Relaxed point defects in GeCr2C (Cmcm)

Each is one defect in a periodic cell, named by the atoms that it adds and removes. Nearby atoms may have rearranged, and its site needn't be the most stable one. Unless it was free, the lattice is the bulk crystal's, which may come from another functional.

One Ge vacancy (C24Cr48Ge23, net moment 0.4 μB), relaxed in r2SCAN:
95
Lattice="3.0735 0 -8.0005 12.2939 0 -8.0005 0 -15.6649 0" pbc="T T T"
Ge 13.839 -7.05 -15.001
Ge 12.297 -0.773 -13.052
C 12.298 -12.566 -12.999
Cr 13.828 -11.298 -12.992
Ge 10.77 -8.636 -12.987
Ge 13.812 -8.636 -12.985
Cr 12.294 -6.064 -12.993
C 10.761 -4.64 -12.994
C 13.83 -4.639 -12.995
Cr 12.294 -3.377 -13.005
Cr 13.852 -13.97 -12.916
Ge 12.269 -14.957 -11.001
Ge 9.22 -14.912 -11.001
Cr 9.22 -12.305 -11.001
Cr 12.29 -12.315 -10.996
C 7.685 -11.053 -10.996
C 10.756 -11.053 -11.005
Cr 9.22 -9.627 -11.001
Cr 12.292 -9.633 -10.987
Ge 7.69 -7.022 -11.003
Ge 10.751 -7.022 -10.999
Cr 10.757 -4.348 -10.999
C 9.22 -3.093 -11.001
C 12.298 -3.092 -10.991
Cr 10.78 -1.67 -10.869
Cr 10.785 -13.963 -9.072
C 6.143 -12.566 -9.002
C 9.222 -12.562 -9
C 12.297 -12.58 -8.969
Cr 7.682 -11.318 -8.998
Cr 10.756 -11.296 -9.007
Ge 7.671 -8.636 -9.015
Ge 10.75 -8.635 -9.014
Cr 6.147 -6.064 -9.008
Cr 9.221 -6.062 -9.001
Cr 12.294 -6.06 -9.013
C 7.68 -4.64 -9.008
C 10.761 -4.636 -9.006
Cr 6.147 -3.377 -8.996
Cr 9.216 -3.383 -8.996
Cr 12.298 -3.378 -8.995
Ge 9.142 -0.764 -8.96
Cr 7.676 -14.011 -8.852
Ge 6.144 -0.773 -8.949
Ge 12.318 -0.574 -8.79
Ge 5.847 -14.851 -6.993
Ge 9.52 -14.851 -7.008
Cr 6.128 -12.274 -7
Cr 9.239 -12.274 -7.001
Cr 3.073 -12.21 -7
C 4.612 -10.994 -7.001
C 7.684 -11.022 -7
C 10.756 -10.994 -7
Cr 3.073 -9.559 -7
Cr 6.157 -9.593 -6.989
Cr 9.211 -9.593 -7.012
Ge 4.602 -7.05 -7
Ge 7.684 -7.043 -7
Cr 4.611 -4.401 -6.999
Cr 7.684 -4.399 -7
Cr 10.756 -4.401 -7.002
C 3.073 -3.147 -7
C 6.142 -3.146 -6.998
C 9.225 -3.146 -7.003
Cr 4.585 -1.727 -6.962
Cr 7.684 -1.74 -7
Cr 10.782 -1.727 -7.039
Ge 3.049 -0.574 -5.211
Cr 7.692 -14.011 -5.148
C 3.071 -12.58 -5.032
C 6.146 -12.562 -5.001
Cr 4.611 -11.296 -4.994
Cr 7.685 -11.318 -5.003
Ge 4.617 -8.635 -4.987
Cr 3.073 -6.06 -4.987
Cr 6.147 -6.062 -5
C 4.607 -4.636 -4.995
Cr 3.069 -3.378 -5.006
Cr 6.152 -3.383 -5.005
Ge 6.225 -0.764 -5.041
Cr 4.582 -13.963 -4.929
Cr 4.587 -1.67 -3.132
Ge 3.099 -14.957 -3
Cr 3.077 -12.315 -3.005
C 1.537 -11.054 -3
Cr 3.075 -9.633 -3.014
Ge 1.537 -7.02 -3
Cr 1.537 -4.351 -3
Cr 4.61 -4.348 -3.002
C 3.069 -3.092 -3.009
Cr 1.537 -1.664 -3
Cr 1.515 -13.97 -1.085
Cr 1.539 -11.298 -1.009
Ge 1.556 -8.636 -1.016
C 1.538 -4.639 -1.006
